Relaxed surfaces of Cd2TeS (I-42d)

Miller indices refer to the conventional cell with roughly a = 6.2 Å, c = 12.3 Å. A slab's termination, or an adsorbate's site, needn't be the most stable one. Unless it was free, the lattice is the bulk crystal's, which may come from another functional.

A (102) slab (20 Cd, 10 S and 10 Te atoms), relaxed in r2SCAN+rVV10:
40
Lattice="6.1849 0 0 0 17.4512 0 0 0 23.426" pbc="T T F"
Te 6.164 12.996 6.955
Te 0.068 17.411 6.974
S 0.095 4.424 7.377
S 6.176 8.75 7.356
Cd 5.064 2.317 7.752
Cd 4.805 15.235 7.849
Cd 5.176 6.561 7.885
Cd 4.897 10.771 7.983
Cd 1.561 13.068 9.272
Cd 1.401 8.893 9.436
Te 2.978 2.139 9.546
S 2.951 10.92 9.538
S 2.959 15.219 9.523
Cd 1.388 17.253 9.452
Cd 1.237 4.354 9.627
Te 2.973 6.564 9.557
Te 6.091 13.055 11.588
Cd 4.52 15.406 11.553
S 6.108 17.424 11.59
Cd 4.766 2.16 11.713
Cd 4.275 10.886 11.713
S 6.108 4.347 11.836
Te 6.091 8.716 11.838
Cd 4.52 6.366 11.873
Cd 1.237 17.418 13.799
Te 2.978 2.182 13.88
S 2.959 6.553 13.903
S 2.951 10.852 13.888
Te 2.973 15.208 13.869
Cd 1.388 4.519 13.974
Cd 1.401 12.879 13.99
Cd 1.561 8.704 14.154
Cd 4.897 11.001 15.443
Cd 5.176 15.211 15.541
Cd 4.805 6.536 15.577
Cd 5.064 2.003 15.674
S 0.095 17.347 16.049
S 6.176 13.021 16.07
Te 0.068 4.361 16.452
Te 6.164 8.775 16.471

A (110) slab (12 Cd, 6 S and 6 Te atoms), relaxed in r2SCAN+rVV10:
24
Lattice="7.5505 0 0 -2.4843 7.1301 0 0 0 25.6347" pbc="T T F"
Te 1.366 7.105 7.023
S 6.274 3.573 7.276
Cd -0.982 5.949 7.865
Cd 4.117 2.565 7.965
Cd 0.048 2.833 9.274
S 2.464 3.612 9.539
Cd 2.334 6.185 9.485
Te 7.447 0.072 9.703
S 3.704 0.043 11.609
Cd 3.605 2.604 11.618
Te 6.246 3.615 11.681
Cd -1.182 6.41 12.034
Cd 2.593 6.41 13.601
S 7.48 0.043 14.026
Cd -0.17 2.604 14.016
Te 2.47 3.615 13.954
Te 3.671 0.072 15.932
S 6.239 3.612 16.096
Cd -1.441 6.185 16.15
Cd 3.823 2.833 16.361
Cd 0.341 2.565 17.67
Cd 2.793 5.949 17.77
S 2.499 3.573 18.359
Te -2.409 7.105 18.612

A (001) slab (12 Cd, 6 S and 6 Te atoms), relaxed in r2SCAN+rVV10:
24
Lattice="6.1849 0 0 0 6.1849 0 0 0 32.8449" pbc="T T F"
Te 5.947 0.251 8.512
Cd 1.515 4.487 8.535
S 3.262 2.932 8.81
Cd 1.711 1.487 10.246
Cd 4.521 4.65 10.247
Te 0.038 3.102 11.849
S 3.084 6.149 11.774
Cd 4.598 1.318 13.311
Cd 1.592 4.869 13.384
S 6.178 0.013 14.859
Te 3.11 3.082 14.915
Cd 1.293 1.546 16.422
Cd 4.906 4.639 16.422
Te 3.11 0.011 17.93
S 6.178 3.079 17.986
Cd 4.598 1.774 19.534
Cd 1.592 4.409 19.461
Te 0.038 6.175 20.995
S 3.084 3.128 21.071
Cd 1.711 1.606 22.599
Cd 4.521 4.627 22.598
S 3.262 0.16 24.034
Te 5.947 2.841 24.332
Cd 1.515 4.791 24.31
